Relaxed structures from a DFT study of Co on Ni's site in NiAl (Pm-3m)

They can include metastable forms and reference structures, such as a clean host or a free molecule. Learned potentials proposed many of the starting structures, and made any amorphous part.

A periodic cell (Al64CoNi63, net moment 1.5 μB), relaxed in r2SCAN:
128
Lattice="11.4544 0 0 0 11.4544 0 0 0 11.4544" pbc="T T T"
Co 0 0 0
Ni 2.859 0 0
Ni 5.727 0 0
Ni 8.595 0 0
Ni 0 2.859 0
Ni 2.866 2.866 0
Ni 5.727 2.868 0
Ni 8.588 2.866 0
Ni 0 5.727 0
Ni 2.868 5.727 0
Ni 5.727 5.727 0
Ni 8.587 5.727 0
Ni 0 8.595 0
Ni 2.866 8.588 0
Ni 5.727 8.587 0
Ni 8.588 8.588 0
Al 1.432 1.432 1.432
Al 4.297 1.432 1.432
Al 7.157 1.432 1.432
Al 10.022 1.432 1.432
Al 1.432 4.297 1.432
Al 4.296 4.296 1.433
Al 7.159 4.296 1.433
Al 10.022 4.297 1.432
Al 1.432 7.157 1.432
Al 4.296 7.159 1.433
Al 7.159 7.159 1.433
Al 10.022 7.157 1.432
Al 1.432 10.022 1.432
Al 4.297 10.022 1.432
Al 7.157 10.022 1.432
Al 10.022 10.022 1.432
Ni 0 0 2.859
Ni 2.866 0 2.866
Ni 5.727 0 2.868
Ni 8.588 0 2.866
Ni 0 2.866 2.866
Ni 2.862 2.862 2.862
Ni 5.727 2.864 2.864
Ni 8.592 2.862 2.862
Ni 0 5.727 2.868
Ni 2.864 5.727 2.864
Ni 5.727 5.727 2.864
Ni 8.591 5.727 2.864
Ni 0 8.588 2.866
Ni 2.862 8.592 2.862
Ni 5.727 8.591 2.864
Ni 8.592 8.592 2.862
Al 1.432 1.432 4.297
Al 4.296 1.433 4.296
Al 7.159 1.433 4.296
Al 10.022 1.432 4.297
Al 1.433 4.296 4.296
Al 4.296 4.296 4.296
Al 7.159 4.296 4.296
Al 10.021 4.296 4.296
Al 1.433 7.159 4.296
Al 4.296 7.159 4.296
Al 7.159 7.159 4.296
Al 10.021 7.159 4.296
Al 1.432 10.022 4.297
Al 4.296 10.021 4.296
Al 7.159 10.021 4.296
Al 10.022 10.022 4.297
Ni 0 0 5.727
Ni 2.868 0 5.727
Ni 5.727 0 5.727
Ni 8.587 0 5.727
Ni 0 2.868 5.727
Ni 2.864 2.864 5.727
Ni 5.727 2.864 5.727
Ni 8.591 2.864 5.727
Ni 0 5.727 5.727
Ni 2.864 5.727 5.727
Ni 5.727 5.727 5.727
Ni 8.591 5.727 5.727
Ni 0 8.587 5.727
Ni 2.864 8.591 5.727
Ni 5.727 8.591 5.727
Ni 8.591 8.591 5.727
Al 1.432 1.432 7.157
Al 4.296 1.433 7.159
Al 7.159 1.433 7.159
Al 10.022 1.432 7.157
Al 1.433 4.296 7.159
Al 4.296 4.296 7.159
Al 7.159 4.296 7.159
Al 10.021 4.296 7.159
Al 1.433 7.159 7.159
Al 4.296 7.159 7.159
Al 7.159 7.159 7.159
Al 10.021 7.159 7.159
Al 1.432 10.022 7.157
Al 4.296 10.021 7.159
Al 7.159 10.021 7.159
Al 10.022 10.022 7.157
Ni 0 0 8.595
Ni 2.866 0 8.588
Ni 5.727 0 8.587
Ni 8.588 0 8.588
Ni 0 2.866 8.588
Ni 2.862 2.862 8.592
Ni 5.727 2.864 8.591
Ni 8.592 2.862 8.592
Ni 0 5.727 8.587
Ni 2.864 5.727 8.591
Ni 5.727 5.727 8.591
Ni 8.591 5.727 8.591
Ni 0 8.588 8.588
Ni 2.862 8.592 8.592
Ni 5.727 8.591 8.591
Ni 8.592 8.592 8.592
Al 1.432 1.432 10.022
Al 4.297 1.432 10.022
Al 7.157 1.432 10.022
Al 10.022 1.432 10.022
Al 1.432 4.297 10.022
Al 4.296 4.296 10.021
Al 7.159 4.296 10.021
Al 10.022 4.297 10.022
Al 1.432 7.157 10.022
Al 4.296 7.159 10.021
Al 7.159 7.159 10.021
Al 10.022 7.157 10.022
Al 1.432 10.022 10.022
Al 4.297 10.022 10.022
Al 7.157 10.022 10.022
Al 10.022 10.022 10.022
